Relaxed surfaces of NiIn (P6/mmm)

Miller indices refer to the conventional cell with roughly a = 5.2 Å, c = 4.3 Å. A slab's termination, or an adsorbate's site, needn't be the most stable one. Unless it was free, the lattice is the bulk crystal's, which may come from another functional.

A (0001) slab with S added as an adsorbate (In18Ni18S), relaxed in RPBE with the first 18 atoms held:
37
Lattice="0 9.2405 0 -8.0025 4.6203 0 0 0 20.9935" pbc="T T F"
In -2.668 1.54 5.853
In -5.335 3.08 5.853
In 0 3.08 5.853
In -5.335 6.16 5.853
In 0 6.16 5.853
In -2.668 7.7 5.853
In 0 0 8.138
Ni -4.001 2.31 8.138
Ni -1.334 2.31 8.138
Ni -5.335 4.62 8.138
In -2.668 4.62 8.138
Ni 0 4.62 8.138
Ni -6.669 6.93 8.138
Ni -4.001 6.93 8.138
Ni -1.334 6.93 8.138
In -5.335 9.241 8.138
Ni -2.668 9.241 8.138
Ni -6.669 11.551 8.138
In -5.335 3.08 10.341
In -2.668 7.7 10.341
In -2.642 1.555 10.352
In 0 3.08 10.4
In 0 6.131 10.352
In -5.361 6.175 10.352
Ni -3.991 2.319 12.485
Ni -5.348 4.624 12.485
Ni -4.011 6.94 12.485
Ni -1.337 6.917 12.485
Ni -2.654 9.245 12.485
Ni -6.666 11.537 12.485
Ni -1.38 2.283 12.62
Ni 0 4.674 12.62
Ni -6.622 6.904 12.62
In -2.714 4.647 12.776
In 0 9.187 12.776
In -5.288 9.267 12.776
S 0 3.08 14.102
